SrHgPCl (Pmm2)

This crystal was built from SrHgPBr (Pmm2; itself a randomly generated crystal) by replacing Br by Cl.

Method
Structure relaxed by PBE in our DFT code. Also run on that structure: the hybrid HSEsol (VASP). Relaxed separately: the machine-learned potential MACE-MPA-0 and r2SCAN+D3(BJ)-ATM (our DFT code).

Computing times, on virtual CPUs of a shared Intel Xeon (Granite Rapids) server
Method | k-points | One run
PBE (our DFT code) | 7×5×6 | 14 s on 1 CPU
r2SCAN+D3(BJ)-ATM (our DFT code) | 7×5×6 | 25 s on 1 CPU
HSEsol (VASP) | 4×3×4 | not given
MACE-MPA-0 | n/a | under 1 s on 1 CPU
One run is the wall time to compute the 4-atom cell from scratch, at fixed geometry with those k-points, plus any analysis of its bands, orbitals and charges, which differs between methods.

Spin-orbit coupling is left out of the properties listed below, though the crystal holds Hg. The formation energy's elemental references include orthorhombic P. In PBE, the valence edge lies off the points of symmetry and was only roughly located, which at times puts the hole mass 10% or more off.

Structure
Orthorhombic, Pmm2 (No. 25), with a = 4.492 Å, b = 6.072 Å, c = 4.319 Å
P 1b (0, 1/2, 0.433)
Cl 1c (1/2, 0, 0.816)
Sr 1a (0, 0, 0.301)
Hg 1d (1/2, 1/2, 0.215)

Sr has 4 Cl at 3.07 to 3.16 and 2 P at 3.09 Å.

Properties
Property | Method and value
Band gap (eV) | PBE gives 0.47, HSEsol gives 0.89, r2SCAN+D3(BJ)-ATM gives 0.30
Formation energy (eV/atom) | PBE gives −0.987, MACE-MPA-0 gives −1.018, r2SCAN+D3(BJ)-ATM gives −1.172
Volume per atom (Å³) | PBE gives 29.45, MACE-MPA-0 gives 30.20, r2SCAN+D3(BJ)-ATM gives 27.16
Bulk modulus (GPa) | PBE gives 22, MACE-MPA-0 gives 22
Harmonic-mean electron mass (m_e) | PBE gives 0.303, r2SCAN+D3(BJ)-ATM gives 0.300
Harmonic-mean hole mass (m_e) | PBE gives 1.06

In PBE the gap is indirect; the valence edge is mainly P p; the conduction edge is mainly Hg p, Hg s and P p.

Stability
At 0 K, PBE finds no imaginary vibration at the zone centre, though r2SCAN+D3(BJ)-ATM finds almost no stiffness against one strain.